Relaxed surfaces of TlHo3As4O16 (Pmmn)

Miller indices refer to the conventional cell with roughly a = 7.0 Å, b = 14.0 Å, c = 6.3 Å. A slab's termination, or an adsorbate's site, needn't be the most stable one. Unless it was free, the lattice is the bulk crystal's, which may come from another functional.

A (010) slab (8 As, 6 Ho, 32 O and 2 Tl atoms), relaxed in r2SCAN+rVV10 with the first 20 atoms held:
48
Lattice="6.2623 0 0 0 7.0056 0 0 0 28.401" pbc="T T F"
As 2.351 0 12.442
Tl 5.481 0 12.442
O 1.263 1.289 12.442
O 5.041 2.243 12.442
Ho 0.782 3.503 12.442
As 3.912 3.503 12.442
O 5.041 4.763 12.442
O 1.263 5.717 12.442
O 3.44 0 13.729
O 2.816 3.503 13.72
O 5.914 0 14.678
O 0.315 3.503 14.672
As 0.785 0 15.935
Ho 3.914 0 15.946
O 1.884 1.277 15.93
Ho 2.348 3.503 15.939
O 1.884 5.728 15.93
O 4.378 2.226 15.956
As 5.477 3.503 15.95
O 4.378 4.78 15.956
O 5.88 0 7.681
O 0.403 3.503 7.671
O 4.332 2.249 8.838
As 5.493 3.503 8.849
O 4.332 4.756 8.838
As 0.783 0 8.864
O 1.936 1.255 8.861
O 1.936 5.751 8.861
Ho 3.988 0 9
Ho 2.284 3.503 9.003
O 5.979 0 10.22
O 0.254 3.503 10.227
O 3.452 0 11.157
O 2.802 3.503 11.168
O 5.935 0 17.211
O 0.351 3.503 17.208
O 2.942 3.503 18.126
O 3.383 0 18.156
Ho 5.423 0 19.377
Tl 0.864 3.503 19.426
As 2.37 0 19.537
O 1.176 1.231 19.547
As 3.918 3.503 19.517
O 1.176 5.774 19.547
O 5.065 2.239 19.564
O 5.065 4.766 19.564
O 3.536 0 20.716
O 2.734 3.503 20.714

A (010) slab (16 As, 12 Ho, 64 O and 4 Tl atoms), relaxed in r2SCAN+rVV10 with the first 52 atoms held:
96
Lattice="6.2623 0 0 0 7.0056 0 0 0 42.4047" pbc="T T F"
O 3.44 0 13.729
O 2.816 3.503 13.72
O 5.914 0 14.678
O 0.315 3.503 14.672
As 0.785 0 15.935
Ho 3.914 0 15.946
O 1.884 1.277 15.93
Ho 2.348 3.503 15.939
O 1.884 5.728 15.93
O 4.378 2.226 15.956
As 5.477 3.503 15.95
O 4.378 4.78 15.956
O 5.948 0 17.213
O 0.349 3.503 17.207
O 3.446 0 18.165
O 2.822 3.503 18.156
As 2.35 0 19.443
Ho 5.48 0 19.443
O 1.222 1.26 19.443
O 4.999 2.214 19.443
Tl 0.781 3.503 19.443
As 3.911 3.503 19.443
O 4.999 4.792 19.443
O 1.222 5.746 19.443
O 3.446 0 20.722
O 2.822 3.503 20.731
O 5.948 0 21.674
O 0.349 3.503 21.68
Ho 3.914 0 22.941
O 4.378 2.226 22.931
Ho 2.348 3.503 22.948
As 5.477 3.503 22.937
O 4.378 4.78 22.931
As 0.785 0 22.952
O 1.884 1.277 22.957
O 1.884 5.728 22.957
O 5.914 0 24.209
O 0.315 3.503 24.215
O 3.44 0 25.158
O 2.816 3.503 25.167
As 2.351 0 26.445
Tl 5.481 0 26.445
O 1.263 1.289 26.445
O 5.041 2.243 26.445
Ho 0.782 3.503 26.445
As 3.912 3.503 26.445
O 5.041 4.763 26.445
O 1.263 5.717 26.445
O 3.44 0 27.733
O 2.816 3.503 27.723
O 5.914 0 28.681
O 0.315 3.503 28.676
O 5.881 0 7.679
O 0.404 3.503 7.669
O 4.332 2.249 8.833
As 5.492 3.503 8.843
O 4.332 4.756 8.833
As 0.785 0 8.86
O 1.938 1.255 8.858
O 1.938 5.75 8.858
Ho 3.988 0 9
Ho 2.285 3.503 9.004
O 5.984 0 10.218
O 0.249 3.503 10.225
O 3.462 0 11.157
O 2.797 3.503 11.167
As 2.36 0 12.441
Tl 5.504 0 12.437
O 1.28 1.293 12.44
O 5.028 2.239 12.445
Ho 0.764 3.503 12.435
As 3.906 3.503 12.442
O 5.028 4.766 12.445
O 1.28 5.712 12.44
As 0.779 0 29.937
O 1.872 1.28 29.935
O 4.389 2.22 29.944
Ho 2.363 3.503 29.949
O 4.389 4.785 29.944
O 1.872 5.726 29.935
Ho 3.897 0 29.951
As 5.482 3.503 29.954
O 5.929 0 31.213
O 0.353 3.503 31.215
O 2.951 3.503 32.13
O 3.379 0 32.161
Ho 5.423 0 33.379
Tl 0.865 3.503 33.431
As 2.369 0 33.544
As 3.921 3.503 33.526
O 1.175 1.232 33.552
O 5.066 2.239 33.574
O 5.066 4.767 33.574
O 1.175 5.774 33.552
O 3.536 0 34.721
O 2.732 3.503 34.719
